Relaxed surfaces of Ga2SnMgN4 (I-4)

Miller indices refer to the conventional cell with roughly a = 4.7 Å, c = 9.3 Å. A slab's termination, or an adsorbate's site, needn't be the most stable one. Unless it was free, the lattice is the bulk crystal's, which may come from another functional.

A (112) slab (8 Ga, 4 Mg, 16 N and 4 Sn atoms), relaxed in r2SCAN with the first 16 atoms held:
32
Lattice="5.6813 0 0 0 6.5883 0 0 0 23.1026" pbc="T T F"
N 0.957 5.009 9.844
N 3.802 3.223 9.851
N 3.723 0.071 9.961
N 0.874 1.579 9.96
Ga 1.861 0 10.575
Ga 4.702 1.647 10.575
Sn 1.861 3.294 10.575
Mg 4.702 4.941 10.575
N 4.728 1.715 12.528
N 1.891 6.517 12.534
N 1.813 3.365 12.645
N 4.646 4.873 12.643
Sn 5.633 0 13.259
Mg 2.792 1.647 13.259
Ga 5.633 3.294 13.259
Ga 2.792 4.941 13.259
N 2.901 1.73 7.321
N 0.05 6.519 7.346
N 2.773 4.869 7.402
N 5.627 3.382 7.522
Mg 0.943 1.668 7.657
Ga 3.78 3.315 7.794
Ga 0.929 4.943 7.81
Sn 3.783 6.578 7.796
N 5.608 3.228 15.306
N 2.84 4.978 15.299
N 5.555 0.058 15.497
N 2.723 1.623 15.461
Ga 3.658 0.016 15.694
Ga 0.861 1.668 15.672
Mg 0.898 4.917 15.777
Sn 3.752 3.336 16.434
